Relaxed structures: In0.75Ga0.25As/AlAs0.4375Sb0.5625 on InP(001)

Each layer is strained to the substrate's lattice, and an alloy is one quasirandom cell.

A superlattice of the two layers (Al24As33Ga5In19Sb15), relaxed in r2SCAN:
96
Lattice="8.3226 0 0 0 8.3226 0 0 0 36.2045" pbc="T T T"
In 0.032 4.102 0.731
Ga 4.133 4.155 0.748
In 4.169 0.002 0.801
In 0.002 0.055 0.776
As 2.19 4.161 2.238
As 6.139 4.153 2.17
As 6.244 0.01 2.332
As 2.089 8.319 2.339
In 2.153 2.103 3.847
In 6.174 2.123 3.827
In 6.2 6.201 3.814
In 2.137 6.217 3.875
As 8.318 2.1 5.287
As 8.304 6.228 5.335
As 4.171 2.086 5.502
As 4.199 6.238 5.515
Ga 4.185 0.016 6.87
In 8.294 0.025 6.858
Ga 4.185 4.148 6.868
In 8.298 4.141 6.868
As 2.186 0 8.277
As 6.141 4.069 8.348
As 2.182 4.161 8.253
As 6.13 0.097 8.372
In 2.135 2.098 9.827
Ga 6.174 2.101 9.82
In 2.15 6.224 9.826
In 6.182 6.229 9.821
As 8.216 2.088 11.195
As 0.002 6.239 11.285
As 4.258 2.178 11.368
As 4.17 6.142 11.466
In 8.301 0.024 12.799
In 8.291 4.141 12.82
In 4.179 0.025 12.856
Ga 4.197 4.137 12.868
As 2.17 4.138 14.262
As 2.064 0.015 14.356
As 6.155 4.162 14.353
As 6.255 8.319 14.399
In 2.091 2.103 15.892
In 6.23 2.077 15.933
In 2.112 6.213 15.865
In 6.214 6.243 15.948
As 0.015 2.079 17.477
As 4.143 2.059 17.504
As 0.028 6.247 17.458
As 4.134 6.258 17.539
Al 4.162 4.136 18.813
Al 8.321 4.169 18.769
Al 0.083 8.32 18.825
Al 4.069 0.022 18.893
As 2.051 0.03 20.314
Sb 6.263 0.016 20.372
Sb 2.062 4.146 20.351
Sb 6.262 4.138 20.389
Al 1.997 1.978 21.839
Al 2.069 6.361 21.754
Al 6.241 6.245 21.938
Al 6.358 2.07 22.012
As 0.08 2.059 23.388
Sb 4.115 2.063 23.413
Sb 0.062 6.253 23.431
Sb 4.087 6.259 23.428
Al 0.109 0.119 24.893
Al 0.123 4.033 24.872
Al 4.039 0.007 25.024
Al 4.023 4.153 24.999
As 2.03 0.036 26.424
Sb 6.277 0.038 26.398
As 2.028 4.123 26.428
Sb 6.276 4.124 26.404
Al 1.976 6.245 27.738
Al 2.06 2.074 27.839
Al 6.378 6.26 27.932
Al 6.245 2.062 28.035
As 0.055 2.056 29.299
As 4.094 2.05 29.274
As 0.08 6.275 29.306
Sb 4.116 6.259 29.296
Al 0.043 4.16 30.598
Al 0.113 0.013 30.723
Al 4.128 4.028 30.707
Al 4.033 0.122 30.799
Sb 6.253 0.047 32.229
Sb 6.285 4.108 32.192
As 2.053 0.06 32.262
Sb 2.044 4.128 32.265
Al 6.217 6.224 33.728
Al 2.099 6.355 33.659
Al 1.972 1.995 33.808
Al 6.375 2.091 33.88
Sb 0.018 6.263 35.228
As 0.033 2.055 35.299
Sb 4.152 2.142 35.301
Sb 4.136 6.18 35.302
